Relaxed structures: P63/mmc Hf(0001) on P-3m1 PtS2(0001)

4 cells of Hf(0001) on 3 of PtS2(0001), with [2-1-10] along [1-100]; the film is strained by −3.2% and −3.2% in the plane and +1.2% along its normal. The learned potential PET-MAD placed the film on the substrate, for up to three pairs of terminations. DFT then relaxed up to 6 Å on each side of the interface, with the rest of the substrate held and the rest of the film rigid, and the same atoms of each slab alone.

The interface (Hf20Pt15S30), relaxed in r2SCAN+rVV10:
65
Lattice="0 6.1594 0 -5.3342 -3.0797 0 0 0 50.4" pbc="T T F"
S -1.782 1.02 7.649
S -3.56 4.1 7.649
S -0.004 4.1 7.649
Pt -3.56 -0.008 8.885
Pt -1.782 3.072 8.885
Pt -0.004 6.152 8.885
S -3.56 2.048 10.098
S -0.004 2.048 10.098
S -1.782 5.128 10.098
S -3.556 -2.053 12.732
S -1.778 1.027 12.732
S 0 4.106 12.732
Pt -3.556 0 13.957
Pt 0 0 13.957
Pt -1.778 3.08 13.957
S -1.778 -1.027 15.182
S -3.556 2.053 15.182
S 0 2.053 15.182
S -3.556 -2.053 17.825
S -1.778 1.027 17.825
S 0 4.106 17.825
Pt -3.556 0 19.05
Pt 0 0 19.05
Pt -1.778 3.08 19.05
S -1.778 -1.027 20.275
S -3.556 2.053 20.275
S 0 2.053 20.275
S -3.556 -2.053 22.919
S -1.778 1.027 22.919
S 0 4.106 22.919
Pt -3.556 0 24.144
Pt 0 0 24.144
Pt -1.778 3.08 24.144
S -1.778 -1.027 25.369
S -3.556 2.053 25.369
S 0 2.053 25.369
S -3.573 -2.035 27.867
S -1.75 1.04 27.862
S -0.004 4.083 27.864
Pt -3.542 0.017 29.036
Pt -5.327 3.067 29.038
Pt -1.789 3.086 29.041
S -5.33 -1.022 30.343
S -3.55 2.053 30.541
S -1.77 -1.018 30.608
Hf -2.724 0.512 32.526
Hf -5.29 2.122 32.52
Hf -2.619 3.54 32.511
Hf -5.32 -1.024 32.774
Hf -3.542 2.059 35.045
Hf -3.506 -1.051 35.127
Hf -0.92 0.497 35.131
Hf -0.874 3.646 35.122
Hf -5.322 -1.021 37.714
Hf -2.655 0.519 37.714
Hf -5.322 2.058 37.714
Hf -2.655 3.598 37.714
Hf -3.547 -1.028 40.301
Hf -0.88 0.512 40.301
Hf -3.547 2.052 40.301
Hf -0.88 3.592 40.301
Hf -5.331 -1.039 42.766
Hf -2.664 0.5 42.766
Hf -5.331 2.04 42.766
Hf -2.664 3.58 42.766

The strained slab of P63/mmc Hf(0001) alone (Hf20), relaxed in r2SCAN+rVV10:
20
Lattice="0 6.1594 0 -5.3342 -3.0797 0 0 0 24" pbc="T T F"
Hf -2.671 0.537 6.961
Hf -0.003 2.078 6.961
Hf -2.671 3.618 6.961
Hf -0.003 5.157 6.961
Hf -3.56 -1.003 9.367
Hf -0.893 0.536 9.366
Hf -3.56 2.076 9.366
Hf -0.893 3.616 9.367
Hf -2.668 0.541 12
Hf -0.001 2.08 12
Hf -2.668 3.62 12
Hf -0.001 5.16 12
Hf -3.56 -1.006 14.587
Hf -0.893 0.534 14.587
Hf -3.56 2.074 14.587
Hf -0.893 3.614 14.587
Hf -2.677 0.523 17.052
Hf -0.01 2.062 17.052
Hf -2.677 3.602 17.052
Hf -0.01 5.142 17.052
